Relaxed crystal structures

CaCu6O8 (Fm-3m), relaxed in HSE06:
{"group": "Fm-3m", "cell": {"a": 9.188}, "sites": [["Ca", "4a", 0, 0, 0], ["Cu", "24d", 0, 0.25, 0.25], ["O", "32f", 0.1456, 0.1456, 0.1456]]}
